Relaxed structures from a DFT study of the reaction Hf* + TiCl4(g) → [1 Ti in Hf's place]* + HfCl4(g) at a top Hf atom (originally bonded to 6 O) on bare monoclinic HfO2(-111)

They can include metastable forms and reference structures, such as a clean host or a free molecule. Learned potentials proposed many of the starting structures, and made any amorphous part.

A slab (Hf35O72Ti), relaxed in r2SCAN+rVV10 with the first 36 atoms held:
108
Lattice="11.8704 0 0 -4.9449 11.0328 0 0 0 27.5" pbc="T T F"
O 7.925 3.174 6
O 2.319 6.852 6
O -3.286 10.529 6
O 10.59 0.415 6.448
O 4.985 4.093 6.448
O -0.62 7.771 6.448
O 4.385 0.5 6.553
O -1.22 4.177 6.553
O 5.045 7.855 6.553
O 8.164 0.628 6.949
Hf 9.442 2.306 6.904
O 2.559 4.306 6.949
Hf 3.837 5.984 6.904
O -3.046 7.983 6.949
Hf -1.768 9.662 6.904
O 1.771 1.988 7.136
O 8.036 5.665 7.136
O 2.431 9.343 7.136
Hf 3.791 2.556 7.16
Hf -1.815 6.234 7.16
Hf 4.451 9.911 7.16
Hf 6.25 0.095 7.445
Hf 0.579 0.316 7.425
Hf 0.645 3.773 7.445
Hf 6.844 3.994 7.425
Hf 6.91 7.45 7.445
Hf 1.239 7.671 7.425
O 5.826 2.099 7.943
O 0.221 5.776 7.943
O 6.486 9.454 7.943
O -0.571 2.208 8.154
O 5.695 5.886 8.154
O 0.089 9.564 8.154
O 8.513 3.061 8.492
O 2.908 6.738 8.492
O -2.697 10.416 8.492
O 3.731 2.881 9.134
O -1.87 6.569 9.129
O 4.393 10.24 9.129
O 6.63 0.18 9.498
O 1.035 3.853 9.496
O 7.296 7.534 9.499
O 0.231 0.267 9.727
O 6.492 3.939 9.739
O 0.88 7.617 9.723
Hf 5.495 2.024 10.036
Hf -0.12 5.704 10.031
Hf 6.139 9.382 10.037
O 4.215 0.433 10.219
O -1.389 4.109 10.192
O 4.879 7.782 10.204
Hf -0.299 2.24 10.26
Hf 5.985 5.914 10.279
Hf 0.371 9.591 10.273
Hf 8.544 3.531 10.518
Hf 2.934 7.22 10.492
Hf -2.672 10.888 10.496
O 9.648 1.664 10.565
O 4.042 5.345 10.574
O -1.58 9.033 10.563
Hf 8.366 0.073 10.744
Hf 2.771 3.762 10.739
Hf -2.841 7.434 10.741
O 2.413 9.185 11.029
O 1.737 1.837 11.079
O 8.039 5.508 11.051
O 7.231 1.917 11.28
O 1.625 5.604 11.265
O -3.995 9.279 11.281
O 4.513 2.888 11.642
O -1.08 6.593 11.63
O 5.174 10.249 11.643
O -0.284 2.744 12.281
O 6.015 6.381 12.285
O 0.371 10.016 12.293
O 8.862 3.546 12.639
O 3.218 7.244 12.613
O -2.404 10.941 12.622
O 2.418 3.681 12.83
O -3.18 7.359 12.828
O 3.043 11.002 12.806
Hf 1.396 1.773 13.3
Hf 2.032 5.691 13.317
Hf -3.613 9.362 13.334
Hf 7.644 1.992 13.353
Hf 7.705 5.431 13.352
Hf 2.061 9.123 13.363
Hf 4.471 3.211 13.612
O 6.496 3.776 13.649
Hf -1.156 6.9 13.604
Hf 5.091 10.588 13.628
O 0.212 0.136 13.653
O 0.073 5.107 13.689
O 0.888 7.424 13.715
O 5.677 1.463 13.817
Ti -1.043 3.563 13.76
Hf 5.107 7.145 13.876
O 6.363 8.829 13.853
Hf -0.533 10.822 13.872
O 9.425 1.479 14.227
O 3.88 5.272 14.216
O -1.752 8.96 14.223
O 3.224 1.697 14.323
O -2.297 5.362 14.299
O 3.919 9.026 14.327
O 0.178 2.701 14.703
O 6.617 6.269 14.773
O 0.979 9.956 14.779
